Relaxed structures: CoPd on amorphous SiO2

The learned potential PET-MAD made the oxide and the electrode by melting and quenching. DFT then relaxed the atoms toward forces of 0.1 eV/Å.

A periodic stack of oxide and electrode (Co47O68Pd47Si34), relaxed in r2SCAN:
196
Lattice="10.5 0 0 0 10.5 0 0 0 25.9225" pbc="T T T"
Si 1.937 7.382 0.098
O 6.208 7.789 0.15
O 1.47 5.83 0.24
O 3.682 1.856 0.327
Si 4.741 8.535 0.302
O 8.7 8.906 0.295
O 7.997 3.253 0.541
Si 7.593 7.991 1.012
Si 2.48 2.637 1.068
O 6.17 1.428 1.153
O 1.53 8.37 1.322
O 8.379 6.643 1.537
Si 7.5 2.168 1.712
O 1.501 1.657 1.891
O 4.402 8.724 1.863
O 8.607 1.028 2.098
O 3.104 3.71 2.123
O 7.069 8.724 2.345
Si 1.268 8.936 2.845
O 10.197 9.449 2.843
Si 5.565 8.867 2.939
O 7.077 2.845 3.14
Si 8.667 6.282 3.087
Si 9.278 0.215 3.365
O 2.057 10.249 3.448
Si 1.441 1.277 3.467
O 9.848 5.203 3.582
O 5.563 10.305 3.645
Si 3.219 3.691 3.749
O 1.836 7.69 3.738
O 7.283 5.804 3.79
O 5.287 7.654 3.938
O 10.409 1.214 4.011
O 9.309 7.412 4.134
O 4.71 3.296 4.203
O 2.244 2.462 4.265
O 2.873 5.191 4.295
Si 6.228 2.872 4.54
O 8.116 10.323 4.463
Si 2.387 6.647 4.856
Si 6.543 10.439 4.945
Si 10.003 6.155 4.968
O 6.298 1.475 5.392
Si 7.25 5.507 5.401
Si 5.208 7.733 5.543
O 6.834 3.969 5.566
O 0.96 6.304 5.644
O 3.596 7.34 5.756
O 5.945 9.194 5.897
O 8.787 5.716 5.999
O 6.146 6.503 6.085
Pd 1.759 2.619 7.544
Pd 0.704 0.108 7.816
Pd 4.658 5.735 8.041
Pd 0.584 7.977 8.16
Pd 9.571 2.461 8.291
Pd 8.792 6.643 8.303
Co 8.877 0.026 8.418
Pd 4.213 1.739 8.368
Pd 6.925 1.407 8.502
Pd 3.055 9.244 8.465
Pd 0.321 4.93 8.695
Pd 7.195 8.68 8.876
Co 8.169 4.444 9.148
Co 3.012 4.199 9.236
Co 5.209 10.122 9.245
Pd 2.535 6.683 9.318
Pd 5.716 3.68 9.423
Co 2.27 0.894 9.531
Co 6.574 6.138 9.565
Co 4.97 7.824 9.561
Co 9.604 8.945 9.784
Co 1.224 2.917 9.876
Pd 10.296 0.853 10.323
Co 1.547 9.344 10.41
Co 4.412 5.559 10.61
Co 8.307 7.133 10.615
Co 3.458 2.567 10.688
Pd 8.167 2.583 10.7
Pd 7.874 10.381 10.818
Co 1.48 4.911 10.892
Co 9.365 5.047 10.909
Pd 0.334 7.106 10.904
Pd 5.721 1.42 10.978
Co 3.643 10.419 11.045
Co 5.7 9.229 11.326
Co 6.968 4.733 11.381
Pd 3.461 7.922 11.466
Co 10.492 3.165 11.715
Co 6.077 6.907 11.707
Pd 1.678 1.358 12.062
Co 4.928 3.75 12.06
Pd 10.316 9.375 12.28
Pd 7.84 8.505 12.638
Pd 2.502 3.834 12.709
Co 8.279 6.131 12.718
Co 2.273 9.657 12.811
Pd 9.066 1.3 12.954
Co 6.732 2.637 12.973
Co 8.647 3.864 12.954
Pd 4.095 5.989 13.119
Pd 4.249 1.402 13.157
Pd 0.17 5.229 13.243
Pd 1.604 7.424 13.316
Co 4.451 9.33 13.344
Pd 6.646 0.145 13.47
Pd 6.401 4.947 13.938
Co 0.27 2.834 14.032
Co 9.675 7.432 14.05
Co 0.645 0.323 14.177
Pd 5.985 7.677 14.27
Co 2.265 1.882 14.414
Pd 4.196 3.636 14.799
Pd 8.922 9.698 14.753
Co 3.495 7.947 14.933
Co 5.936 2.021 15.01
Co 8.019 3.018 14.978
Pd 2.251 5.476 15
Co 8.593 5.511 14.994
Co 2.83 10.212 14.95
Co 9.73 1.533 15.632
Pd 0.94 8.702 15.647
Pd 5.194 10.207 15.703
Co 4.69 5.998 15.767
Co 10.028 3.905 15.912
Co 0.121 6.253 15.87
Co 7.559 0.821 16.005
Co 1.766 3.32 16.009
Co 8.861 7.645 16.165
Co 1.369 0.887 16.301
Co 3.525 1.629 16.309
Co 6.854 6.685 16.353
Pd 6.395 4.296 16.606
Co 4.9 7.955 16.779
Pd 7.136 9.078 17.122
Pd 2.638 6.948 17.178
Pd 3.618 4.282 17.348
Pd 3.027 9.669 17.312
Pd 9.7 10.205 17.295
Co 1.008 4.935 17.445
Pd 5.682 1.839 17.451
Pd 8.289 2.62 17.516
Pd 8.807 5.376 17.534
Pd 0.381 2.486 17.892
Pd 0.087 7.508 18.014
O 3.013 9.584 19.68
O 2.986 1.96 19.88
O 4.318 4.424 19.868
O 7.549 0.271 19.955
O 4.727 7.168 20.02
O 9.663 8.932 20.101
O 5.487 2.125 20.379
Si 4.228 8.691 20.39
Si 2.626 0.499 20.483
O 5.307 9.914 20.479
O 1.02 0.42 20.629
Si 4.089 2.955 20.573
Si 6.212 0.742 20.769
Si 4.624 5.733 20.833
Si 8.292 9.589 20.783
Si 0.072 9.772 21.224
O 7.234 8.552 21.462
O 5.922 5.253 21.762
O 3.401 0.481 21.937
O 3.348 5.797 21.852
O 3.642 8.431 21.888
O 9.222 10.375 21.916
O 3.585 3.257 22.106
O 6.758 1.009 22.285
O 0.868 8.857 22.278
Si 3.806 9.697 22.876
Si 3.284 4.621 22.98
Si 6.637 8.473 22.995
O 5.395 9.537 23.29
Si 5.992 5.481 23.418
O 5.971 7.09 23.42
Si 7.106 1.498 23.785
O 8.115 2.765 23.807
O 1.865 4.679 23.761
O 8.02 8.614 23.81
Si 1.12 9.126 23.858
O 4.579 4.859 23.97
O 2.63 9.749 24.008
O 7.23 5.01 24.39
O 5.684 1.788 24.529
O 10.362 9.972 24.451
O 7.89 0.455 24.744
O 1.125 7.751 24.668
Si 8.803 9.639 24.78
Si 8.327 3.898 24.96
O 9.869 4.493 24.951
Si 1.005 4.611 25.163
O 3.535 7.6 25.677
O 4.849 10.068 25.717
Si 5.09 1.162 25.91
O 1.523 3.274 25.876

A periodic stack of oxide and electrode (Co47O68Pd47Si34), relaxed in r2SCAN:
196
Lattice="10.5 0 0 0 10.5 0 0 0 26.8649" pbc="T T T"
O 1.822 5.608 0.019
O 4.101 10.271 0.106
O 3.135 3.343 0.608
O 5.758 8.34 0.859
Si 7.149 7.544 0.982
O 0.003 7.295 1.112
Si 0.966 6.017 1.342
O 8.307 8.602 1.339
Si 4.735 9.488 1.347
O 0.11 4.673 1.677
O 2.106 1.123 1.833
O 0.007 9.866 1.917
Si 2.912 2.547 2.03
Si 9.763 8.433 2.015
O 3.48 8.669 1.98
O 7.016 6.391 2.145
O 5.502 0.088 2.252
Si 0.723 0.658 2.583
O 10.317 2.033 2.594
O 1.939 6.523 2.552
O 4.288 2.287 2.815
Si 0.349 3.564 2.849
O 4.477 6.337 2.869
Si 3.236 7.392 2.943
O 1.966 3.452 2.992
Si 5.967 6.72 3.333
Si 5.151 1.079 3.492
O 9.56 7.899 3.541
O 6.093 8.356 3.654
O 1.061 0.141 4.085
O 10.184 4.219 4.127
O 6.412 1.737 4.254
O 3.158 8.057 4.418
O 4.24 0.152 4.484
O 6.261 6.384 4.923
O 7.765 3.939 5.162
Si 9.37 7.788 5.154
Si 6.381 8.018 5.249
Si 3.75 9.325 5.257
Si 9.253 4.549 5.389
Si 7.144 2.434 5.572
O 9.382 6.196 5.588
Si 0.945 10.153 5.623
O 7.904 8.378 5.655
O 10.488 8.818 5.77
O 8.528 1.568 5.871
O 5.113 8.718 6.041
O 2.461 9.777 6.15
O 0.451 0.978 6.449
O 9.945 3.651 6.6
O 6.199 2.447 6.839
Si 9.699 1.992 6.944
Pd 5.117 7.416 8.088
Pd 8.818 9.969 8.546
Pd 7.959 7.156 8.575
Pd 0.934 0.201 8.684
Pd 6.771 1.653 8.699
Pd 9.53 4.75 8.731
Pd 1.63 5.431 8.702
Co 2.739 7.712 8.93
Pd 3.694 0.052 9.008
Pd 0.136 7.848 9.018
Pd 9.395 2.099 9.214
Pd 1.708 2.722 9.183
Pd 6.286 9.459 9.244
Pd 6.793 4.629 9.366
Pd 4.53 2.717 9.656
Pd 4.148 5.645 9.682
Co 6.205 7.064 10.392
Co 4.256 8.484 10.366
Co 9.335 6.304 10.577
Co 8.297 8.581 10.566
Pd 1.829 9.337 10.639
Co 7.632 0.433 10.67
Co 9.994 10.493 10.714
Co 0.443 4.444 10.93
Co 5.198 0.523 10.957
Co 6.832 2.64 11.023
Pd 1.724 6.65 10.998
Co 2.881 1.172 11.104
Co 8.769 4.009 11.062
Pd 2.857 4 11.244
Co 0.688 2.17 11.291
Co 5.426 4.527 11.572
Co 7.346 5.593 11.652
Co 10.319 8.244 11.667
Co 8.998 1.835 11.857
Pd 6.185 8.962 12.103
Co 4.759 2.462 12.19
Pd 4.186 6.793 12.228
Co 3.608 9.705 12.255
Co 8.293 7.319 12.463
Co 10.346 6.107 12.634
Pd 0.821 0.129 12.797
Pd 8.73 9.813 12.819
Pd 6.767 1.04 13.093
Co 1.92 5.308 13.097
Pd 2.407 2.282 13.28
Pd 7.596 3.63 13.316
Pd 10.44 3.622 13.315
Pd 1.89 8.02 13.354
Co 4.056 4.405 13.472
Co 4.375 0.721 13.639
Pd 6.061 5.912 13.934
Co 9.25 1.511 14.11
Co 9.929 7.966 14.101
Pd 4.735 8.592 14.278
Co 7.401 8.114 14.362
Co 5.383 2.801 14.482
Pd 8.845 5.7 14.631
Co 3.235 6.324 14.717
Pd 2.467 10.228 14.817
Co 0.816 6.25 14.942
Co 10.303 10.118 15.083
Co 7.876 10.251 15.149
Pd 2.053 4.039 15.21
Co 0.763 1.86 15.287
Co 5.685 0.503 15.42
Co 7.415 2.087 15.448
Co 3.576 1.866 15.557
Co 9.399 3.4 15.639
Co 6.899 4.328 15.795
Co 4.501 4.51 15.79
Co 0.977 8.313 15.941
Co 7.146 6.733 16.146
Co 4.997 6.797 16.087
Co 8.909 8.439 16.113
Co 3.214 8.278 16.161
Co 6.215 8.903 16.283
Co 9.35 1.172 16.425
Pd 5.466 2.53 17.148
Pd 0.424 4.894 17.091
Pd 1.687 0.546 17.208
Pd 2.875 5.974 17.263
Pd 4.252 10.42 17.264
Co 0.325 2.532 17.511
Pd 7.213 0.281 17.559
Pd 2.815 3.152 17.554
Pd 8.458 5.416 17.63
Pd 8.08 2.87 17.756
Pd 5.685 5.252 17.925
Pd 10.289 7.248 17.851
Pd 9.923 9.828 17.888
Pd 4.824 7.957 18.221
Pd 7.595 8.023 18.216
Pd 2.092 8.57 18.247
O 0.47 2.621 19.482
O 2.794 1.659 20.392
O 6.35 5.173 20.47
O 5.274 0.395 20.553
Si 1.204 1.56 20.588
O 8.845 3.752 20.621
O 0.698 0.031 20.703
Si 10.451 3.626 20.738
O 0.462 7.772 20.771
Si 4.253 1.605 21.065
O 4.939 3.048 21.07
O 0.555 5.099 21.071
Si 7.835 4.913 21.172
O 8.731 6.251 21.311
Si 10.338 6.479 21.554
Si 0.59 9.186 21.607
Si 5.605 4.349 21.733
O 0.62 2.545 21.78
Si 5.237 10.244 22.072
O 4.526 8.794 22.209
O 7.076 4.232 22.486
O 1.904 9.07 22.547
O 9.703 9.207 22.477
O 4.17 0.932 22.568
O 4.517 5.012 22.698
O 6.624 10.32 22.894
O 10.482 6.852 23.155
Si 3.27 8.554 23.243
O 3.18 6.995 23.661
Si 9.559 8.107 23.698
O 8.109 7.427 23.918
O 0.343 1.049 24.039
Si 4.223 5.821 24.08
O 5.624 6.505 24.541
Si 6.754 10.437 24.524
O 3.6 9.396 24.568
O 8.239 0.493 24.908
O 5.473 0.8 25.039
Si 6.889 7.404 24.991
O 9.995 9.041 24.973
Si 9.841 0.185 25.059
O 6.506 8.966 25.148
O 3.581 4.805 25.18
O 2.768 1.232 25.303
Si 1.219 1.681 25.319
Si 3.994 0.197 25.443
O 1.343 3.293 25.552
O 0.148 0.879 26.341
Si 2.482 4.25 26.27
O 7.42 6.844 26.412

A periodic stack of oxide and electrode (Co47O68Pd47Si34), relaxed in r2SCAN:
196
Lattice="10.5 0 0 0 10.5 0 0 0 27.3105" pbc="T T T"
Si 2.932 5.316 0.045
Si 1.567 9.594 0.177
O 0.476 2.126 0.378
Si 0.266 6.685 0.421
O 0.94 8.143 0.429
O 1.394 5.518 0.552
O 6.402 8.499 0.917
O 3.754 4.458 1.17
Si 3.828 2.825 1.299
O 1.446 10.49 1.524
O 9.644 6.715 1.571
Si 1.082 1.561 1.789
O 5.078 2.219 2.115
O 2.463 2.362 2.052
O 6.964 0.296 2.278
Si 6.715 9.165 2.357
O 8.066 8.414 2.944
O 10.492 1.748 2.985
Si 9.22 7.244 3.035
Si 6.166 1.492 3.074
O 5.31 8.994 3.199
O 7.041 2.704 3.713
O 8.62 5.955 3.804
O 0.119 7.612 3.83
O 3.067 0.16 4.115
Si 4.546 9.931 4.314
O 5.543 0.726 4.373
Si 10.261 2.273 4.525
O 10.28 3.902 4.479
O 4.495 4.858 5.012
Si 9.298 5.1 5.002
O 2.093 5.932 5.038
Si 0.871 7.022 5.177
O 1.001 1.604 5.321
O 8.815 1.936 5.326
Si 7.438 2.94 5.283
Si 2.517 1.014 5.429
O 3.522 2.28 5.612
O 4.342 9.017 5.617
O 8.044 4.38 5.723
O 10.166 6.151 5.9
O 1.516 8.281 5.949
Si 4.486 3.511 5.99
Si 3.419 5.7 5.985
O 6.024 2.918 6.148
Si 3.021 8.69 6.603
O 2.582 10.451 6.644
O 3.599 7.067 6.821
O 3.573 4.423 7.098
Pd 8.889 1.17 7.93
Pd 2.451 9.672 8.693
Pd 8.285 6.787 8.835
Pd 0.662 7.57 8.776
Pd 2.22 5.155 9.147
Pd 7.942 3.311 9.253
Pd 10.076 5.068 9.509
Pd 5.082 9.486 9.48
Pd 0.109 2.42 9.646
Pd 10.172 10.095 9.675
Pd 7.645 9.114 9.825
Co 7.515 0.974 9.854
Pd 5.859 6.852 9.918
Pd 3.292 7.53 9.914
Pd 5.092 1.591 9.976
Pd 5.456 4.238 10.042
Pd 3.011 3.062 10.516
Co 9.625 7.761 10.682
Pd 1.907 0.788 10.803
Co 7.798 5.225 10.78
Co 1.18 6.597 11.03
Co 1.379 8.891 11.055
Co 9.085 1.17 11.335
Co 0.962 4.267 11.385
Co 3.533 9.632 11.424
Co 9.27 3.49 11.528
Pd 3.492 5.506 11.576
Pd 6.096 -0.001 11.833
Pd 6.928 2.675 11.8
Pd 7.596 7.309 12.043
Co 9.749 5.811 12.075
Co 8.674 9.537 12.109
Co 3.881 1.401 12.34
Co 0.532 2.132 12.261
Co 5.933 5.385 12.263
Pd 4.968 7.787 12.28
Co 0.224 10.357 12.476
Co 4.71 3.506 12.575
Co 2.547 7.744 12.766
Co 0.097 7.879 12.768
Co 2.424 3.497 12.956
Co 1.426 5.738 13.15
Co 8.005 0.962 13.351
Pd 8.007 4.613 13.382
Co 10.474 3.9 13.538
Pd 4.088 9.844 13.817
Co 5.835 1.796 13.905
Pd 6.731 9.103 13.928
Pd 2.066 1.313 14.166
Co 10.02 1.571 14.204
Pd 3.836 5.72 14.219
Co 6.174 6.651 14.229
Pd 8.771 6.99 14.38
Pd 1.42 9.264 14.363
Co 5.827 4.183 14.498
Pd 9.282 9.601 14.594
Co 3.95 2.943 14.693
Co 3.29 7.884 15.245
Pd 8.101 2.766 15.298
Pd 1.859 4.264 15.283
Pd 0.732 6.84 15.265
Co 9.682 4.875 15.464
Co 4.615 0.96 15.646
Pd 7.106 0.358 15.873
Co 0.05 2.868 16.081
Pd 7.243 5.372 16.103
Co 7.27 7.984 16.084
Co 5.167 9.073 16.084
Co 2.958 10.019 16.189
Pd 0.519 0.416 16.343
Co 5.84 2.733 16.399
Co 5.074 6.686 16.36
Co 4.287 4.419 16.552
Co 2.691 6.205 16.742
Pd 2.628 2.083 16.771
Co 1.197 8.504 16.969
Co 0.597 5.181 17.281
Pd 9.181 9.201 17.305
Pd 9.171 6.636 17.494
Co 3.476 8.269 17.569
Co 4.607 0.112 17.776
Pd 8.936 1.279 17.771
Pd 8.886 3.957 17.768
Co 6.62 9.369 17.836
Co 6.53 7.079 18.04
Co 6.537 1.346 18.109
Co 0.565 2.623 18.204
Pd 6.248 4.443 18.333
Pd 2.493 4.253 18.446
Co 1.497 6.926 18.517
Pd 2.14 10.334 18.509
Pd 4.411 2.468 18.595
Pd 4.225 6.206 18.765
Pd 5.011 8.722 19.477
O 6.362 2.057 19.833
Si 9.695 1.008 19.907
O 0.102 2.427 20.247
O 0.27 10.268 20.355
O 0.734 7.525 20.608
O 8.492 1.017 21.041
Si 6.878 1.314 21.146
O 1.207 4.759 21.061
O 6.05 10.384 21.326
Si 0.402 9.004 21.377
Si 0.37 3.403 21.509
Si 1.172 6.285 21.648
O 9.476 8.92 22.124
O 9.534 3.958 22.286
O 2.59 6.72 22.31
O 1.657 9.138 22.432
O 6.539 2.167 22.515
O 4.329 8.704 22.52
O 1.157 2.498 22.609
Si 5.643 9.632 22.714
O 0.015 6.32 22.783
Si 2.868 8.177 23.006
O 6.957 8.754 23.111
Si 8.535 9.044 23.427
Si 9.879 5.007 23.499
O 5.274 0.293 23.798
Si 5.897 1.803 23.963
O 8.648 0.014 24.102
Si 1.039 2.78 24.208
O 0.607 4.343 24.347
O 8.621 5.428 24.413
O 4.836 2.88 24.543
O 9.062 8 24.522
O 2.85 8.038 24.627
O 2.393 2.294 24.905
O 10.395 1.983 25.004
O 6.999 1.724 25.142
Si 8.735 6.714 25.419
Si 7.929 0.465 25.499
Si 3.644 2.988 25.635
O 5.17 8.221 25.813
O 3.169 4.502 25.962
Si 3.603 8.092 26.078
O 7.176 9.679 26.056
O 10.009 6.417 26.342
O 7.415 7.009 26.292
O 0.77 10.379 26.319
Si 10.426 1.253 26.44
Si 6.545 8.34 26.634
O 8.887 0.902 26.713
O 3.074 9.36 26.944
O 3.457 6.793 27.024
O 3.939 2.268 27.067

A periodic stack of oxide and electrode (Co47O68Pd47Si34), relaxed in r2SCAN:
196
Lattice="10.5 0 0 0 10.5 0 0 0 26.2111" pbc="T T T"
O 3.403 9.314 0.011
Si 7.415 4.573 0.199
O 6.11 5.525 0.23
Si 4.606 5.967 0.639
O 0.069 3.336 0.652
O 8.741 5.3 0.771
O 2.592 2.685 1.027
O 8.598 9.958 0.998
O 7.213 3.275 1.146
O 0.765 5.805 1.28
Si 10.093 4.69 1.41
O 4.551 7.374 1.452
Si 3.486 8.598 1.475
O 3.989 4.84 1.612
O 2.027 8.051 1.886
O 4.961 2.419 2.029
Si 3.631 3.339 2.067
O 9.883 7.894 2.064
Si 0.792 7.11 2.246
Si 9.236 9.343 2.344
Si 6.449 2.833 2.494
O 3.928 9.709 2.541
O 9.881 4.462 3.015
O 10.419 10.211 3.008
O 7.32 1.678 3.252
O 8.006 9.342 3.397
O 2.991 3.416 3.548
O 6.267 4.049 3.585
O 7.301 6.815 3.736
O 0.829 1.952 3.776
O 0.859 6.526 3.769
Si 4.359 9.914 4.075
Si 0.166 0.591 4.339
O 4.761 0.974 4.287
Si 0.049 5.218 4.302
Si 7.089 8.364 4.254
O 5.598 8.9 4.379
Si 1.864 2.901 4.585
Si 7.827 1.589 4.806
O 9.217 0.867 5.02
O 1.028 4.211 5.104
O 3.191 9.679 5.142
Si 6.522 3.94 5.189
Si 7.873 6.373 5.223
O 7.919 3.119 5.349
O 9.348 5.735 5.282
O 0.973 10.485 5.573
O 7.765 7.945 5.747
O 6.76 0.855 5.797
Si 5.215 1.424 5.793
O 2.479 2.009 5.785
O 5.329 3.068 5.879
O 6.76 5.383 5.87
Si 2.534 0.325 6.203
O 4.245 0.709 6.847
Pd 9.426 0.677 7.633
Pd 9.06 8.456 7.695
Pd 10.177 5.864 8.142
Pd 4.608 8.832 8.181
Pd 2.763 3.093 8.437
Pd 2.598 6.133 8.447
Pd 2.076 10.082 8.352
Pd 4.955 4.508 8.493
Pd 6.767 2.515 8.618
Pd 9.399 3.32 8.57
Pd 6.961 10.346 8.687
Pd 7.447 5.223 8.919
Co 0.812 8.053 8.861
Pd 6.973 7.751 9.142
Pd 4.276 0.862 9.4
Pd 0.807 1.597 9.443
Co 10.127 9.818 9.53
Co 4.838 6.754 9.583
Co 1.012 4.106 9.847
Co 8.641 1.272 9.905
Co 9.348 7.425 9.937
Pd 2.954 8.262 10.186
Co 0.888 6.284 10.268
Co 3.249 4.801 10.378
Co 9.377 5.013 10.492
Co 4.961 2.93 10.62
Co 6.483 1.195 10.808
Co 7.471 3.458 10.779
Pd 5.51 9.252 10.82
Co 2.692 2.564 10.89
Co 5.683 5.015 10.896
Co 9.894 2.902 11.095
Pd 8.181 9.477 11.092
Pd 2.218 0.133 11.229
Co 10.211 0.573 11.521
Pd 0.495 8.596 11.529
Pd 7.579 6.584 11.593
Co 4.961 6.927 11.826
Co 4.469 0.972 11.989
Pd 2.492 6.5 12.074
Co 8.27 1.755 12.19
Pd 1.247 3.996 12.441
Pd 10.188 6.111 12.561
Pd 3.886 4.126 12.704
Co 8.413 4.127 12.722
Pd 3.824 9.064 12.811
Pd 6.12 2.696 13.058
Co 6.17 5.267 13.227
Pd 6.602 10.486 13.174
Co 10.376 2.146 13.295
Pd 9.023 8.315 13.316
Co 0.864 0.033 13.453
Pd 2.612 1.794 13.473
Co 9.144 0.193 13.587
Pd 6.349 7.859 13.696
Pd 1.584 8.29 13.968
Co 8.202 6.066 14.224
Pd 4.052 6.508 14.235
Co 1.612 5.797 14.271
Co 4.536 0.302 14.497
Co 8.437 2.177 14.519
Pd 9.992 4.229 14.805
Co 2.4 3.904 14.928
Co 7.274 4.076 14.89
Co 4.867 4.059 14.993
Co 10.282 6.959 15.105
Co 10.198 9.453 15.246
Co 3.754 8.742 15.291
Co 7.844 10.382 15.403
Co 2.215 10.472 15.364
Co 8.156 8.077 15.614
Pd 0.853 2.066 15.748
Pd 6.234 1.857 15.791
Co 5.961 9.122 15.789
Pd 6.159 6.079 15.978
Pd 3.641 2.044 16.066
Co 2.191 7.206 16.115
Co 1.004 5.346 16.427
Co 3.573 5.338 16.402
Pd 8.79 5.864 16.795
Co 4.28 10.302 16.827
Pd 8.886 1.546 16.908
Co 7.511 3.751 16.982
Co 0.482 10.464 17.033
Co 2.329 9.167 17.209
Co 5.214 3.908 17.286
Co 8.873 9.574 17.274
Pd 4.466 7.671 17.384
Pd 0.13 7.897 17.418
Pd 10.165 3.704 17.605
Pd 6.628 0.039 17.73
Pd 2.492 3.602 17.763
Pd 7.18 7.866 17.831
Pd 2.212 6.35 18.388
O 5.133 4.839 19.009
Si 3.665 3.96 19.771
O 2.444 2.719 20.141
O 7.525 3.814 20.1
O 10.313 3.898 20.315
Si 6.077 4.568 20.348
O 2.458 5.074 20.378
O 9.041 1.662 20.76
Si 1.412 3.82 20.783
O 10.393 9.736 20.793
Si 8.875 3.28 20.872
O 4.838 3.68 20.98
O 6.373 5.984 21.103
O 8.496 7.603 21.062
Si 9.732 0.511 21.652
Si 9.526 8.667 21.718
Si 7.309 6.955 21.999
O 1.292 3.589 22.375
O 8.598 3.623 22.423
O 8.721 9.951 22.421
O 6.584 8.227 22.69
O 0.199 1.173 22.775
O 10.405 7.857 22.815
O 7.965 6.08 23.181
O 2.208 5.761 23.28
Si 8.628 4.684 23.642
Si 1.223 4.543 23.659
O 3.215 8.069 23.841
O 4.897 10.055 23.871
O 10.184 4.933 23.993
Si 6.245 9.091 24.016
Si 0.426 0.686 24.316
Si 0.267 8.278 24.35
O 1.042 9.7 24.28
Si 2.606 6.732 24.491
Si 4.118 8.971 24.82
O 7.311 9.953 24.822
O 7.77 4.123 24.887
O 1.855 4.004 25.036
O 9.515 0.676 25.091
O 1.179 7.204 25.124
O 5.505 8.104 25.102
O 1.387 1.57 25.228
O 9.417 8.492 25.203
O 3.615 6.107 25.571
Si 8.696 9.891 25.606
Si 1.458 2.895 26.135
